Relaxed surfaces of InNb3O8 (Cmcm)

Miller indices refer to the conventional cell with roughly a = 3.8 Å, b = 20.5 Å, c = 8.9 Å. A slab's termination, or an adsorbate's site, needn't be the most stable one. Unless it was free, the lattice is the bulk crystal's, which may come from another functional.

A (010) slab (4 In, 12 Nb and 32 O atoms), relaxed in r2SCAN with the first 32 atoms held:
48
Lattice="3.7896 0 0 0 8.8427 0 0 0 35.9833" pbc="T T F"
O 1.895 0.818 11.464
O 1.895 3.604 11.464
O 1.895 6.632 11.664
Nb 0 6.632 12.253
Nb 1.895 2.211 12.617
O 0 2.211 13.206
O 0 5.239 13.406
O 0 8.025 13.406
O 1.895 0.799 14.434
O 1.895 3.622 14.434
Nb 0 0.507 14.983
Nb 0 3.914 14.983
O 0 2.211 15.924
O 0 5.065 16.315
O 0 8.199 16.315
In 1.895 6.632 17.48
In 1.895 2.211 18.503
O 0 0.644 19.668
O 0 3.777 19.668
O 0 6.632 20.059
Nb 0 4.928 21
Nb 0 8.336 21
O 1.895 5.221 21.55
O 1.895 8.043 21.55
O 0 0.818 22.577
O 0 3.604 22.577
O 0 6.632 22.778
Nb 1.895 6.632 23.366
Nb 0 2.211 23.73
O 1.895 2.211 24.319
O 1.895 5.239 24.519
O 1.895 8.025 24.519
In 0 2.211 7.516
O 1.895 0.687 8.579
O 1.895 3.734 8.579
O 1.895 6.632 8.967
Nb 1.895 4.935 9.882
Nb 1.895 8.329 9.882
O 0 5.214 10.437
O 0 8.05 10.437
O 0 0.793 25.546
O 0 3.628 25.546
Nb 1.895 0.513 26.101
Nb 1.895 3.908 26.101
O 1.895 2.211 27.017
O 1.895 5.108 27.404
O 1.895 8.156 27.404
In 0 6.632 28.467
